Relaxed surfaces of Sr2Cu2CoO2S2 (I4/mmm)

Miller indices refer to the conventional cell with roughly a = 4.0 Å, c = 17.7 Å. A slab's termination, or an adsorbate's site, needn't be the most stable one. Unless it was free, the lattice is the bulk crystal's, which may come from another functional.

A (105) slab (8 Co, 16 Cu, 16 O, 16 S and 16 Sr atoms), relaxed in r2SCAN+rVV10 with the first 30 atoms held:
72
Lattice="7.9212 0 0 -1.9819 13.2347 0 0 0 25.912" pbc="T T F"
S 0 2.009 11.279
S 3.961 2.009 11.279
Sr -0.001 12.829 11.541
Sr 3.959 12.829 11.541
O -0.001 10.272 11.642
Co 1.979 10.272 11.642
O 3.96 10.272 11.642
Co 5.94 10.272 11.642
Sr -0.001 7.714 11.743
Sr 3.96 7.714 11.743
S 1.98 5.3 12.005
S 5.941 5.3 12.005
Cu 1.98 2.914 12.299
Cu 5.941 2.914 12.299
O 1.98 8.79 12.956
O 5.94 8.79 12.956
Cu 0 1.432 13.613
Cu 3.961 1.432 13.613
S 1.979 12.281 13.907
S 5.94 12.281 13.907
Sr -0.001 9.866 14.169
Sr 3.96 9.866 14.169
O 0 7.309 14.27
Co 1.98 7.309 14.27
O 3.96 7.309 14.27
Co 5.941 7.309 14.27
Sr 0 4.751 14.371
Sr 3.961 4.751 14.371
S 1.981 2.337 14.633
S 5.941 2.337 14.633
O 0.012 1.421 7.907
S 3.967 4.774 8.6
S 0.008 4.867 8.636
Sr 1.891 2.45 8.816
Sr 6.059 2.461 8.809
Cu -0.002 7.119 8.81
Cu 3.965 7.05 8.794
Co -1.944 13.14 8.817
Co 1.992 13.001 8.927
O 3.76 13.182 8.934
O 0.194 13.162 8.959
Sr -0.002 10.536 9.133
Sr 3.958 10.553 9.126
S 1.995 8.223 9.238
S 5.928 8.232 9.255
Cu 1.998 5.632 9.637
Cu 5.935 5.628 9.64
O 5.937 11.75 10.138
O 1.969 11.637 10.294
Cu 0.002 4.355 10.938
Cu 3.967 4.353 10.919
Cu -0.003 13.225 14.974
Cu 3.953 13.227 14.993
O 5.951 5.943 15.618
O 1.983 5.83 15.774
Cu 5.922 11.948 16.275
Cu 1.985 11.952 16.272
S 1.992 9.348 16.657
S 5.925 9.357 16.674
Sr 0.001 7.044 16.779
Sr 3.962 7.028 16.786
O -0.195 4.418 16.953
O 4.16 4.399 16.978
Co 5.927 4.58 16.985
Sr 0.089 1.895 17.096
Sr 3.843 1.884 17.103
Co 1.943 4.44 17.095
Cu 0.001 10.461 17.102
Cu 3.955 10.53 17.118
S -0.009 12.713 17.276
S 3.953 12.807 17.312
O 1.969 2.924 18.005

A (001) slab (4 Co, 8 Cu, 8 O, 8 S and 8 Sr atoms), relaxed in r2SCAN+rVV10:
36
Lattice="5.6016 0 0 0 5.6006 0 0 0 32.9635" pbc="T T F"
Cu 1.371 1.394 8.137
Cu 4.231 1.394 8.137
S 2.801 5.455 8.505
S 0 2.859 8.932
Sr 2.801 2.873 10.391
Sr 0 5.556 10.417
Co 2.801 0.018 12.047
O 1.416 1.401 12.03
O 4.185 1.401 12.03
Co 0 2.789 12.005
O 1.413 4.209 12.056
O 4.188 4.209 12.056
Sr 0 0.007 13.684
Sr 2.801 2.802 13.69
S 0 2.802 15.088
S 2.801 5.599 15.147
Cu 1.401 1.42 16.483
Cu 4.201 1.42 16.483
Cu 1.4 4.181 16.48
Cu 4.202 4.181 16.48
S 0 0.002 17.817
S 2.801 2.798 17.875
Sr 0 2.799 19.274
Sr 2.801 5.594 19.279
O 1.387 1.391 20.907
O 4.214 1.391 20.907
O 1.384 4.199 20.934
O 4.217 4.199 20.934
Co 0 5.583 20.917
Co 2.801 2.812 20.958
Sr 2.801 0.045 22.547
Sr 0 2.728 22.572
S 2.801 2.742 24.032
S 0 0.145 24.459
Cu 1.43 4.207 24.826
Cu 4.172 4.207 24.826

A (103) slab (8 Co, 16 Cu, 16 O, 16 S and 16 Sr atoms), relaxed in r2SCAN+rVV10 with the first 28 atoms held:
72
Lattice="7.9212 0 0 1.9793 10.6025 0 0 0 27.7901" pbc="T T F"
Sr 3.961 3.711 11.712
Sr 7.922 3.711 11.712
Cu 3.962 0.308 11.801
Cu 7.922 0.308 11.801
S 1.981 1.437 12.564
S 5.942 1.437 12.564
O 1.981 5.054 12.621
O 5.942 5.054 12.621
S 1.981 8.672 12.677
S 5.941 8.672 12.677
Cu 3.961 9.801 13.441
Cu 7.921 9.801 13.441
Sr 3.961 6.397 13.529
Sr 7.922 6.397 13.529
Co 1.981 3.945 14.261
O 3.962 3.945 14.261
Co 5.942 3.945 14.261
O 7.922 3.945 14.261
Sr 3.962 1.492 14.993
Sr 7.922 1.492 14.993
Cu 1.981 8.691 15.081
Cu 5.942 8.691 15.081
S 3.961 9.821 15.845
S 7.922 9.821 15.845
O 1.982 2.835 15.901
O 5.942 2.835 15.901
S 1.981 6.452 15.957
S 5.942 6.452 15.957
O 3.963 8.387 7.755
O 7.924 8.387 7.755
Co 1.98 8.661 7.936
Co 5.941 8.661 7.936
Sr 3.961 5.984 8.446
Sr 7.921 5.984 8.446
Cu 3.962 2.462 8.969
Cu 7.923 2.462 8.969
S 1.982 3.644 9.153
S 5.943 3.644 9.153
O 1.981 7.225 9.29
O 5.942 7.225 9.29
S 3.963 0.194 9.363
S 7.924 0.194 9.363
Cu 1.982 1.268 10.134
Cu 5.943 1.268 10.134
Sr 3.961 8.645 10.303
Sr 7.921 8.645 10.303
Co 1.981 6.13 10.956
Co 5.942 6.13 10.956
O 3.961 6.156 10.953
O 7.922 6.156 10.953
Sr 3.97 4.249 16.76
Sr 7.93 4.249 16.76
Cu 3.934 7.642 16.774
Cu 7.895 7.642 16.774
Co 1.956 1.771 17.572
O 3.937 1.794 17.565
Co 5.917 1.771 17.572
O 7.897 1.794 17.565
Cu 1.927 6.709 18.315
Cu 5.888 6.709 18.315
Sr 1.921 9.943 18.368
Sr 5.882 9.943 18.368
S 3.913 7.811 19.123
S 7.873 7.811 19.123
O 1.926 0.86 19.341
O 5.886 0.86 19.341
S 1.918 4.453 19.442
S 5.878 4.453 19.442
Cu 3.898 5.594 19.538
Cu 7.859 5.594 19.538
Sr 3.886 2.26 19.936
Sr 7.847 2.26 19.936

A (116) slab (6 Co, 12 Cu, 12 O, 12 S and 12 Sr atoms), relaxed in r2SCAN+rVV10:
54
Lattice="5.6006 0 0 0 12.154 0 0 0 27.5421" pbc="T T F"
O 4.669 11.196 7.777
Sr 5.405 9.084 7.995
S 2.61 8.261 8.513
Co 5.579 0.33 8.564
S 2.737 4.434 8.72
Cu 1.476 6.313 9.102
Cu 3.9 6.418 9.143
O 1.361 1.119 9.46
Sr 5.53 3.369 9.455
Sr 2.892 11.358 9.521
O 4.249 1.196 9.682
Co 2.76 2.29 10.308
S 5.518 6.273 10.662
Cu 1.751 8.372 10.7
S 0.03 10.037 10.832
Cu 4.299 8.201 11.081
O 1.352 3.007 11.587
O 4.169 3.062 11.635
Sr 5.599 0.881 11.724
Sr 2.753 5.14 11.704
Co 5.563 3.958 12.662
S 2.809 11.921 12.726
S 2.76 8.049 12.777
Cu 1.399 10.02 12.777
Cu 4.26 10.059 12.86
Sr 2.786 2.652 13.704
O 1.361 4.815 13.757
O 4.162 4.866 13.782
Sr 5.586 7.029 13.835
Cu 1.459 11.776 14.68
S 5.561 1.632 14.763
S 0.008 9.914 14.814
Cu 4.199 11.815 14.762
Co 2.763 5.723 14.877
Sr 5.553 4.542 15.835
Sr 2.799 8.801 15.816
O 1.368 6.619 15.904
O 4.152 6.675 15.952
Cu 1.5 1.48 16.459
S 2.83 11.798 16.707
Cu 4.553 1.309 16.84
S 2.717 3.409 16.876
Co 5.56 7.392 17.231
O 1.449 8.485 17.857
Sr 0.092 10.477 18.018
Sr 2.729 6.313 18.084
O 4.161 8.562 18.08
Cu 1.1 3.263 18.396
Cu 4.276 3.369 18.437
S 5.537 5.247 18.82
S 5.41 1.421 19.027
Co 2.779 9.351 18.975
Sr 2.605 0.597 19.544
O 1.868 10.639 19.763

A (107) slab (10 Co, 20 Cu, 20 O, 20 S and 20 Sr atoms), relaxed in r2SCAN+rVV10:
90
Lattice="7.9212 0 0 1.978 16.4096 0 0 0 25.9977" pbc="T T F"
O 7.921 1.494 7.826
S 2.021 11.511 8.412
S 5.98 11.475 8.42
Sr 4.003 13.685 8.408
Sr 7.945 13.671 8.412
Co 9.878 16.271 8.488
Cu 5.989 9.345 8.619
Cu 2.004 9.378 8.606
Co 5.955 16.121 8.599
O 4.194 16.324 8.631
O 7.742 16.297 8.664
Sr 1.866 2.362 8.91
Sr 6.047 2.354 8.917
S 3.95 4.598 9.094
S 7.912 4.732 9.171
Cu 3.946 6.808 9.533
Cu 7.915 6.959 9.557
O 2.016 14.73 9.572
O 5.974 14.576 9.753
S 2.004 7.87 10.135
S 5.899 7.853 10.159
Cu 1.983 5.267 10.317
Cu 5.922 5.283 10.314
Sr 4.001 10.512 10.589
Sr 7.969 10.513 10.595
Co 2.014 12.964 10.749
Co 5.973 12.942 10.798
O 3.974 13.062 10.869
O 7.973 13.056 10.867
Sr 3.988 15.6 11.142
Sr 7.93 15.592 11.154
S 3.963 1.573 11.324
S 7.922 1.571 11.347
Cu 3.958 3.917 11.354
Cu 7.906 3.908 11.386
O 2.016 11.387 12.004
O 5.976 11.378 12.015
Cu 1.998 2.376 12.426
Cu 5.924 2.362 12.446
S 1.959 4.755 12.639
S 5.91 4.756 12.63
Sr 3.911 7.105 12.676
Sr 7.887 7.098 12.68
Co 1.979 9.718 12.999
O 3.952 9.722 13.002
Co 5.94 9.718 12.999
O 7.928 9.714 12.995
Sr 3.992 12.338 13.318
Sr 7.969 12.332 13.322
S 2 14.681 13.359
S 5.97 14.68 13.368
Cu 3.977 0.664 13.551
Cu 7.904 0.651 13.571
O 1.943 8.049 13.994
O 5.904 8.058 13.983
Cu 3.974 15.528 14.612
Cu 7.922 15.519 14.643
S 1.98 1.456 14.65
S 5.939 1.454 14.673
Sr 3.95 3.844 14.844
Sr 7.892 3.837 14.855
O 3.907 6.381 15.131
O 7.906 6.375 15.129
Co 1.945 6.472 15.248
Co 5.906 6.494 15.2
Sr 3.911 8.924 15.403
Sr 7.878 8.925 15.409
Cu 1.975 14.17 15.681
Cu 5.957 14.153 15.684
S 5.981 11.584 15.839
S 1.955 11.567 15.863
O 5.906 4.861 16.245
O 1.943 4.706 16.426
Cu 3.965 12.478 16.44
Cu 7.934 12.629 16.465
S 3.968 14.705 16.827
S 7.929 14.838 16.904
Sr 0.115 0.665 17.088
Sr 3.855 0.673 17.08
O 4.138 3.14 17.334
O 7.685 3.112 17.367
Co 5.925 3.316 17.399
Cu 1.955 10.058 17.392
Cu 5.89 10.092 17.379
Co 2.002 3.165 17.51
Sr 3.935 5.766 17.586
Sr 7.877 5.751 17.59
S 1.938 7.925 17.586
S 5.899 7.961 17.578
O 1.98 1.533 18.172

A (102) slab (12 Co, 24 Cu, 24 O, 24 S and 24 Sr atoms), relaxed in r2SCAN+rVV10:
108
Lattice="7.9212 0 0 -0.0013 19.2671 0 0 0 25.7592" pbc="T T F"
Sr 3.874 6.292 7.822
Sr 7.834 6.292 7.822
S 1.873 11.888 7.982
S 5.833 11.888 7.982
O 1.913 7.844 8.157
O 5.874 7.844 8.157
O 1.97 17.587 8.458
O 5.931 17.587 8.458
Co 3.953 17.878 8.597
Co 7.914 17.878 8.597
S 1.922 4.186 8.689
S 5.882 4.186 8.689
Cu 3.903 3.038 8.788
Cu 7.864 3.038 8.788
Sr 3.848 9.475 8.847
Sr 7.809 9.475 8.847
Cu 3.836 12.535 8.816
Cu 7.797 12.535 8.816
Sr 1.971 15.329 9.454
Sr 5.932 15.329 9.454
S 3.937 0.907 9.599
S 7.898 0.907 9.599
O 3.929 7.187 10.045
O 7.89 7.187 10.045
Co 1.948 7.195 10.053
Co 5.909 7.195 10.053
Cu 1.947 2.099 10.182
Cu 5.907 2.099 10.182
O 3.954 16.68 10.171
O 7.914 16.68 10.171
Cu 1.849 11.904 10.307
Cu 5.809 11.904 10.307
S 0.016 13.443 10.939
S 3.976 13.443 10.939
Sr 1.972 18.238 10.943
Sr 5.933 18.238 10.943
Sr 0.01 4.86 11.309
Sr 3.971 4.86 11.309
S 1.963 9.948 11.434
S 5.924 9.948 11.434
O 1.981 6.38 11.839
O 5.942 6.38 11.839
Cu 3.956 1.49 11.93
Cu 7.917 1.49 11.93
Cu 3.88 11.265 11.919
Cu 7.84 11.265 11.919
Co 3.959 15.831 11.978
Co 7.919 15.831 11.978
O 1.98 15.975 12.05
O 5.941 15.975 12.05
S 1.983 2.788 12.476
S 5.944 2.788 12.476
Sr 0.005 7.88 12.541
Sr 3.966 7.88 12.541
Sr 1.976 13.694 13.218
Sr 5.937 13.694 13.218
S -0.002 18.786 13.283
S 3.959 18.786 13.283
O 0.001 5.599 13.709
O 3.962 5.599 13.709
Cu 1.987 0.816 13.829
Cu 5.948 0.816 13.829
Co 1.983 5.742 13.781
Co 5.944 5.742 13.781
Cu 2.062 10.308 13.84
Cu 6.023 10.308 13.84
O 0 15.193 13.92
O 3.96 15.193 13.92
S 0.018 11.626 14.325
S 3.979 11.626 14.325
Sr 1.971 16.714 14.45
Sr 5.932 16.714 14.45
Sr 0.009 3.336 14.816
Sr 3.97 3.336 14.816
S 1.966 8.131 14.82
S 5.926 8.131 14.82
Cu 0.133 9.669 15.452
Cu 4.093 9.669 15.452
Cu 0.036 0.207 15.577
Cu 3.996 0.207 15.577
O 1.988 4.893 15.589
O 5.949 4.893 15.589
Co 0.033 14.378 15.707
O 2.013 14.387 15.715
Co 3.993 14.378 15.707
O 5.973 14.387 15.715
S 2.006 1.4 16.16
S 5.966 1.4 16.16
Sr 0.01 6.245 16.305
Sr 3.97 6.245 16.305
Cu 2.106 9.038 16.943
Cu 6.066 9.038 16.943
Sr 2.094 12.099 16.912
Sr 6.055 12.099 16.912
Cu 2.039 18.535 16.971
Cu 5.999 18.535 16.971
S 0.06 17.387 17.07
S 4.02 17.387 17.07
Co 1.989 3.695 17.162
Co 5.949 3.695 17.162
O 0.011 3.987 17.301
O 3.972 3.987 17.301
O 0.068 13.729 17.602
O 4.029 13.729 17.602
S 0.109 9.686 17.777
S 4.069 9.686 17.777
Sr 2.068 15.281 17.937
Sr 6.029 15.281 17.937

A (103) slab (8 Co, 16 Cu, 16 O, 16 S and 16 Sr atoms), relaxed in r2SCAN+rVV10:
72
Lattice="7.9212 0 0 1.9793 10.6025 0 0 0 28.5217" pbc="T T F"
O 7.94 1.224 7.903
S 3.967 4.726 7.982
S 7.91 5.115 8.017
Sr 1.923 2.32 8.548
Sr 6.043 2.356 8.501
Cu 2.026 5.38 8.871
Cu 5.888 5.392 8.92
Co 2.007 10.482 9.081
O 4.158 10.543 9.239
O 7.707 10.597 9.182
Co 5.952 10.342 9.253
Sr 7.924 7.935 9.932
Sr 3.962 7.973 9.989
Cu 7.937 4.521 10.244
Cu 3.945 4.559 10.325
O 1.967 9.37 10.608
O 5.945 9.285 10.865
S 1.998 5.958 11.143
S 3.962 2.448 11.152
S 7.925 2.47 11.151
S 5.926 5.949 11.17
Sr 5.947 0.144 11.77
Sr 1.99 0.162 11.809
Cu 5.935 3.637 11.836
Cu 1.99 3.635 11.855
Co 1.978 8.154 12.472
Co 5.947 8.183 12.502
O 7.947 8.349 12.513
O 3.934 8.366 12.513
Cu 3.966 2.502 13.513
Cu 7.916 2.519 13.517
Sr 3.968 5.863 13.465
Sr 7.915 5.861 13.457
S 3.963 0.261 14.24
S 7.922 0.272 14.23
S 1.979 3.684 14.282
S 5.941 3.673 14.292
O 1.979 7.269 14.26
O 5.942 7.279 14.262
Cu 1.976 1.442 15.008
Cu 5.947 1.426 15.005
Sr 3.953 8.685 15.057
Sr 7.927 8.686 15.065
O 3.987 6.181 16.009
O 7.896 6.198 16.009
Co 1.974 6.364 16.02
Co 5.943 6.393 16.05
Cu 3.951 0.31 16.666
Cu 7.928 0.308 16.686
Sr 3.952 3.783 16.713
Sr 7.916 3.801 16.752
S 1.98 1.497 17.37
S 5.938 1.475 17.371
S 1.995 8.598 17.352
S 5.923 8.589 17.379
O 1.976 5.263 17.657
O 5.954 5.178 17.914
Cu 3.976 9.988 18.197
Cu 7.906 10.027 18.278
Sr 3.959 6.575 18.533
Sr 7.919 6.612 18.59
O 8.135 3.95 19.34
O 3.763 4.004 19.282
Co 1.969 4.205 19.269
Co 5.914 4.066 19.441
Cu 2.033 9.155 19.602
Cu 5.895 9.168 19.651
Sr 4.019 1.625 19.974
Sr 7.82 1.589 20.021
S 7.933 9.432 20.504
S 3.954 9.821 20.54
O 5.923 2.72 20.619

A (105) slab (12 Co, 24 Cu, 24 O, 24 S and 24 Sr atoms), relaxed in r2SCAN+rVV10 with the first 38 atoms held:
108
Lattice="7.9212 0 0 -1.9819 13.2347 0 0 0 31.168" pbc="T T F"
O 1.98 8.79 12.956
O 5.94 8.79 12.956
Cu 0 1.432 13.613
Cu 3.961 1.432 13.613
S 1.979 12.281 13.907
S 5.94 12.281 13.907
Sr -0.001 9.866 14.169
Sr 3.96 9.866 14.169
O 0 7.309 14.27
Co 1.98 7.309 14.27
O 3.96 7.309 14.27
Co 5.941 7.309 14.27
Sr 0 4.751 14.371
Sr 3.961 4.751 14.371
S 1.981 2.337 14.633
S 5.941 2.337 14.633
Cu -0.001 13.185 14.927
Cu 3.96 13.185 14.927
O 1.98 5.827 15.584
O 5.941 5.827 15.584
Cu 1.98 11.704 16.241
Cu 5.94 11.704 16.241
S 1.98 9.317 16.535
S 5.941 9.317 16.535
Sr 0 6.903 16.797
Sr 3.961 6.903 16.797
O 0 4.345 16.898
Co 1.981 4.345 16.898
O 3.961 4.345 16.898
Co 5.941 4.345 16.898
Sr 0.001 1.788 16.999
Sr 3.961 1.788 16.999
S -0.001 12.608 17.261
S 3.96 12.608 17.261
Cu 0 10.222 17.555
Cu 3.96 10.222 17.555
O 1.981 2.864 18.212
O 5.942 2.864 18.212
O 0.015 1.432 7.9
S 3.969 4.769 8.639
S 0.007 4.863 8.687
Sr 1.891 2.449 8.821
Sr 6.057 2.45 8.805
Cu 3.975 7.04 8.831
Cu -0.013 7.112 8.849
Co -1.937 13.132 8.779
Co 1.986 12.98 8.907
O 0.199 13.175 8.945
O 3.748 13.194 8.911
Sr 0.005 10.516 9.101
Sr 3.953 10.537 9.09
S 1.996 8.205 9.279
S 5.927 8.23 9.296
Cu 1.999 5.615 9.713
Cu 5.934 5.582 9.717
O 5.936 11.741 10.061
O 1.972 11.61 10.274
Cu 3.96 4.324 10.945
Cu 0.009 4.316 10.971
S 0.002 1.983 11.321
S 3.963 1.985 11.3
Co 5.939 10.138 11.519
Sr 0.007 12.81 11.506
Sr 3.957 12.817 11.494
Co 1.982 10.151 11.573
O -0.024 10.253 11.565
O 3.981 10.262 11.564
Sr 0.001 7.63 11.784
Sr 3.96 7.635 11.78
S 1.986 5.302 12.081
S 5.939 5.304 12.083
Cu 2 2.928 12.272
Cu 5.927 2.933 12.268
Cu 1.995 8.721 18.9
Cu 5.921 8.726 18.896
S 1.982 6.35 19.085
S 5.936 6.352 19.087
Sr -0.001 4.024 19.384
Sr 3.961 4.019 19.388
O 0.024 1.401 19.603
O 3.94 1.392 19.604
Co 1.983 1.516 19.649
Co 5.94 1.503 19.595
Sr 1.983 12.072 19.674
Sr 5.932 12.078 19.662
S -0.002 9.671 19.847
S 3.958 9.669 19.868
Cu -0.009 7.338 20.197
Cu 3.961 7.33 20.223
O 5.949 0.044 20.894
O 0.003 13.148 21.107
Cu 5.923 6.039 21.455
Cu 1.987 6.072 21.451
S 1.994 3.424 21.872
S 5.926 3.449 21.889
Sr -0.005 1.139 22.067
Sr 3.968 1.117 22.078
O 5.74 11.714 22.223
Cu 0.013 4.542 22.319
Cu 3.946 4.614 22.337
Sr 6.03 9.206 22.347
O 2.191 11.695 22.257
Co 3.953 11.909 22.261
Sr 1.864 9.204 22.363
Co -0.045 11.757 22.389
S -0.007 6.791 22.481
S 3.953 6.885 22.529
O -0.015 10.223 23.268
